Relaxed structures from a DFT study of these cases:
- the Zr-N pair (Zr on Cu's site and interstitial N) in Cu (Fm-3m); 108-site supercell
- Zr on Cu's site in Cu (Fm-3m); 108-site supercell
- interstitial N in Cu (Fm-3m); 108-site supercell

They can include metastable forms, forms that only their symmetry keeps from distorting, and reference structures, such as a clean host or a free molecule. Many lattices were held, and may come from another functional. Learned potentials proposed many of the starting structures, and made any amorphous part.

A supercell with Zr in place of Cu and interstitial N (107 Cu, 1 N and 1 Zr atoms), relaxed in r2SCAN:
109
Lattice="0 0 10.7158 10.7158 0 0 0 10.7158 0" pbc="T T T"
Cu 0.041 3.612 -0.001
Cu 3.531 3.612 -0.001
Cu 1.786 5.358 0.004
Cu 0.041 7.103 -0.001
Cu 3.531 7.103 -0.001
Cu 1.786 0 1.779
Cu 0.035 1.817 1.799
Cu 3.537 1.817 1.799
Cu 1.786 3.587 1.798
Cu 5.327 3.607 1.799
Cu 8.961 3.607 1.799
Cu 0.015 5.358 1.798
Cu 3.557 5.358 1.798
Cu 7.144 5.358 1.779
Cu 1.786 7.129 1.798
Cu 5.327 7.109 1.799
Cu 8.961 7.109 1.799
Cu 0.035 8.899 1.799
Cu 3.537 8.899 1.799
Cu 5.185 0 1.851
N 7.144 0 1.852
Cu 9.102 0 1.851
Cu 7.144 1.959 1.851
Cu 7.144 8.757 1.851
Cu 0.041 0 3.609
Cu 3.531 0 3.609
Cu 1.786 1.802 3.587
Cu 5.324 1.82 3.622
Cu 8.964 1.82 3.622
Cu 0.013 3.585 3.583
Cu 3.559 3.585 3.583
Cu 7.144 3.612 3.609
Cu 1.786 5.358 3.578
Cu 5.342 5.358 3.587
Cu 8.946 5.358 3.587
Cu 0.013 7.131 3.583
Cu 3.559 7.131 3.583
Cu 7.144 7.103 3.609
Cu 1.786 8.914 3.587
Cu 5.324 8.896 3.622
Cu 8.964 8.896 3.622
Cu 7.144 0 3.754
Cu 1.786 0 5.348
Cu 7.144 5.358 5.348
Cu 5.33 0 5.398
Cu 8.958 0 5.398
Cu 0.018 1.803 5.367
Cu 3.554 1.803 5.367
Cu 7.144 1.814 5.398
Cu 1.786 3.586 5.355
Cu 5.341 3.59 5.367
Cu 8.947 3.59 5.367
Cu 0.014 5.358 5.355
Cu 3.558 5.358 5.355
Cu 1.786 7.13 5.355
Cu 5.341 7.126 5.367
Cu 8.947 7.126 5.367
Cu 0.018 8.913 5.367
Cu 3.554 8.913 5.367
Cu 7.144 8.902 5.398
Cu 0.062 0 7.103
Cu 3.51 0 7.103
Cu 1.786 1.807 7.129
Cu 5.329 1.815 7.133
Cu 8.958 1.815 7.133
Cu 0.018 3.59 7.133
Cu 3.554 3.59 7.133
Cu 7.144 3.634 7.103
Cu 1.786 5.358 7.132
Cu 5.337 5.358 7.129
Cu 8.95 5.358 7.129
Cu 0.018 7.126 7.133
Cu 3.554 7.126 7.133
Cu 7.144 7.082 7.103
Cu 1.786 8.909 7.129
Cu 5.329 8.901 7.133
Cu 8.958 8.901 7.133
Cu 7.144 0 7.181
Cu 5.224 0 8.824
Cu 9.064 0 8.824
Cu 7.144 1.92 8.824
Cu 7.144 8.796 8.824
Cu 1.786 0 8.924
Cu 0.043 1.815 8.903
Cu 3.529 1.815 8.903
Cu 1.786 3.592 8.919
Cu 5.329 3.615 8.903
Cu 8.959 3.615 8.903
Cu 0.02 5.358 8.919
Cu 3.552 5.358 8.919
Cu 7.144 5.358 8.924
Cu 1.786 7.124 8.919
Cu 5.329 7.101 8.903
Cu 8.959 7.101 8.903
Cu 0.043 8.901 8.903
Cu 3.529 8.901 8.903
Zr 7.144 0 10.583
Cu 0.001 0 10.699
Cu 3.571 0 10.699
Cu 1.786 1.792 10.711
Cu 5.259 1.885 10.671
Cu 9.029 1.885 10.671
Cu 7.144 3.573 10.699
Cu 5.352 5.358 10.711
Cu 8.936 5.358 10.711
Cu 7.144 7.143 10.699
Cu 5.259 8.831 10.671
Cu 9.029 8.831 10.671
Cu 1.786 8.924 10.711

A supercell with Zr in place of Cu and interstitial N (107 Cu, 1 N and 1 Zr atoms), relaxed in r2SCAN:
109
Lattice="0 0 10.7158 10.7158 0 0 0 10.7158 0" pbc="T T T"
Zr 7.17 0 0.023
Cu 10.666 0 0.038
Cu 1.759 1.805 0.029
Cu 5.315 1.892 0.03
Cu 8.997 1.879 0.016
Cu 0.023 3.616 0.009
Cu 3.54 3.622 0.019
Cu 7.153 3.578 0.005
Cu 1.775 5.358 0.014
Cu 5.368 5.358 0.012
Cu 8.928 5.358 0.005
Cu 0.023 7.1 0.009
Cu 3.54 7.094 0.019
Cu 7.153 7.138 0.005
Cu 5.315 8.824 0.03
Cu 8.997 8.837 0.016
Cu 1.759 8.911 0.029
Cu 3.612 0 0.108
Cu 1.775 0 1.807
Cu 0.01 1.808 1.813
Cu 3.554 1.811 1.822
Cu 1.781 3.589 1.805
Cu 5.349 3.607 1.814
Cu 8.944 3.603 1.809
Cu 0.003 5.358 1.804
Cu 3.561 5.358 1.804
Cu 7.15 5.358 1.792
Cu 1.781 7.127 1.805
Cu 5.349 7.109 1.814
Cu 8.944 7.113 1.809
Cu 0.01 8.908 1.813
Cu 3.554 8.904 1.822
Cu 5.307 0 1.885
Cu 9.001 0 1.883
Cu 7.151 1.873 1.868
Cu 7.151 8.842 1.868
Cu 0.029 0 3.606
Cu 3.546 0 3.613
Cu 7.152 0 3.559
Cu 1.778 1.805 3.58
Cu 5.355 1.815 3.593
Cu 8.946 1.81 3.591
Cu 0.004 3.587 3.58
Cu 3.562 3.586 3.579
Cu 7.15 3.613 3.603
Cu 1.781 5.358 3.579
Cu 5.352 5.358 3.583
Cu 8.94 5.358 3.581
Cu 0.004 7.129 3.58
Cu 3.562 7.13 3.579
Cu 7.15 7.103 3.603
Cu 1.778 8.911 3.58
Cu 5.355 8.901 3.593
Cu 8.946 8.906 3.591
Cu 1.774 0 5.342
Cu 5.383 0 5.332
Cu 8.93 0 5.338
Cu 0.001 1.804 5.347
Cu 3.564 1.814 5.334
Cu 7.157 1.794 5.343
Cu 5.356 3.592 5.347
Cu 3.564 5.358 5.348
Cu 5.356 7.124 5.347
Cu 0.001 8.911 5.347
Cu 3.564 8.901 5.334
Cu 7.157 8.922 5.343
Cu 1.781 3.588 5.351
Cu 8.94 3.589 5.35
Cu 0.003 5.358 5.351
Cu 7.151 5.358 5.352
Cu 1.781 7.128 5.351
Cu 8.94 7.127 5.35
Cu 3.564 0 6.997
Cu 0.001 0 7.081
Cu 7.182 0 7.127
Cu 1.76 1.819 7.114
Cu 5.373 1.828 7.091
Cu 8.945 1.812 7.109
Cu 3.565 3.6 7.119
Cu 7.153 3.609 7.106
Cu 10.714 3.592 7.128
Cu 1.776 5.358 7.126
Cu 5.361 5.358 7.122
Cu 8.938 5.358 7.129
Cu 3.565 7.116 7.119
Cu 7.153 7.107 7.106
Cu 10.714 7.124 7.128
Cu 1.76 8.897 7.114
Cu 5.373 8.888 7.091
Cu 8.945 8.904 7.109
Cu 5.408 0 8.821
Cu 1.603 0 8.937
N 3.488 0 8.903
Cu 9.025 0 8.861
Cu 10.7 1.835 8.918
Cu 3.559 1.92 8.926
Cu 7.163 1.864 8.857
Cu 1.765 3.605 8.923
Cu 5.362 3.614 8.912
Cu 8.936 3.602 8.914
Cu 3.563 5.358 8.921
Cu 7.149 5.358 8.927
Cu 10.711 5.358 8.921
Cu 1.765 7.111 8.923
Cu 5.362 7.102 8.912
Cu 8.936 7.114 8.914
Cu 3.559 8.796 8.926
Cu 7.163 8.851 8.857
Cu 10.7 8.881 8.918

A supercell with Zr in place of Cu and interstitial N (107 Cu, 1 N and 1 Zr atoms), relaxed in r2SCAN:
109
Lattice="0 0 10.7158 10.7158 0 0 0 10.7158 0" pbc="T T T"
Cu 3.573 0.001 0.001
Cu 7.144 7.145 0.001
Cu 5.348 8.92 0.021
Zr 7.314 0.17 0.17
N 8.559 1.415 1.415
Cu 0.007 1.769 1.769
Cu 3.547 1.804 1.804
Cu 1.778 3.575 1.792
Cu 8.913 3.578 1.769
Cu 5.247 3.676 1.801
Cu 0.003 5.349 1.792
Cu 7.131 5.35 1.781
Cu 3.536 5.379 1.791
Cu 1.807 7.107 1.791
Cu 5.334 7.117 1.793
Cu 8.948 7.119 1.804
Cu 0.104 8.819 1.801
Cu 3.545 8.906 1.793
Cu 1.778 10.702 1.781
Cu 7.132 8.826 1.863
Cu 5.255 10.704 1.863
Cu 6.843 2 2
Cu 9.144 10.415 2
Cu 1.778 1.792 3.575
Cu 8.913 1.769 3.578
Cu 3.538 3.597 3.597
Cu 10.712 3.568 3.568
Cu 8.936 5.349 3.575
Cu 1.783 5.355 3.584
Cu 5.326 5.38 3.599
Cu 0.026 7.11 3.597
Cu 3.564 7.136 3.588
Cu 7.128 7.096 3.609
Cu 1.808 8.898 3.599
Cu 5.33 8.902 3.591
Cu 3.524 10.7 3.609
Cu 7.104 10.676 3.587
Cu 5.247 1.801 3.676
Cu 7.113 3.661 3.661
Cu 8.944 8.819 3.676
Cu 0.089 10.685 3.661
Cu 0.003 1.792 5.349
Cu 7.131 1.781 5.35
Cu 8.936 3.575 5.349
Cu 8.925 10.702 5.35
Cu 3.536 1.791 5.379
Cu 1.783 3.584 5.355
Cu 5.326 3.599 5.38
Cu 0.012 5.355 5.355
Cu 3.562 5.372 5.372
Cu 7.129 5.385 5.385
Cu 1.8 7.134 5.372
Cu 5.343 7.148 5.378
Cu 8.934 7.107 5.379
Cu 0.027 8.898 5.38
Cu 3.576 8.915 5.378
Cu 7.126 8.915 5.373
Cu 1.813 10.701 5.385
Cu 5.343 10.698 5.373
Cu 7.144 0.001 7.145
Cu 1.807 1.791 7.107
Cu 5.334 1.793 7.117
Cu 8.948 1.804 7.119
Cu 0.026 3.597 7.11
Cu 3.564 3.588 7.136
Cu 7.128 3.609 7.096
Cu 1.8 5.372 7.134
Cu 5.343 5.378 7.148
Cu 8.934 5.379 7.107
Cu 0.016 7.136 7.136
Cu 7.135 7.144 7.144
Cu 1.806 8.915 7.148
Cu 8.937 8.906 7.117
Cu 0.037 10.7 7.096
Cu 3.572 10.707 7.144
Cu 3.58 7.152 7.152
Cu 5.36 8.932 7.159
Cu 0.104 1.801 8.819
Cu 7.132 1.863 8.826
Cu 8.944 3.676 8.819
Cu 9.007 10.704 8.826
Cu 5.348 0.021 8.92
Cu 3.545 1.793 8.906
Cu 1.808 3.599 8.898
Cu 5.33 3.591 8.902
Cu 0.027 5.38 8.898
Cu 3.576 5.378 8.915
Cu 7.126 5.373 8.915
Cu 1.806 7.148 8.915
Cu 8.937 7.117 8.906
Cu 5.36 7.159 8.932
Cu 0.019 8.902 8.902
Cu 3.587 8.932 8.932
Cu 7.165 8.92 8.92
Cu 1.801 10.698 8.915
Cu 9.144 2 10.415
Cu 1.778 1.781 10.702
Cu 5.255 1.863 10.704
Cu 3.524 3.609 10.7
Cu 7.104 3.587 10.676
Cu 0.089 3.661 10.685
Cu 8.925 5.35 10.702
Cu 1.813 5.385 10.701
Cu 5.343 5.373 10.698
Cu 0.037 7.096 10.7
Cu 3.572 7.144 10.707
Cu 9.007 8.826 10.704
Cu 1.801 8.915 10.698
Cu 0.015 10.676 10.676
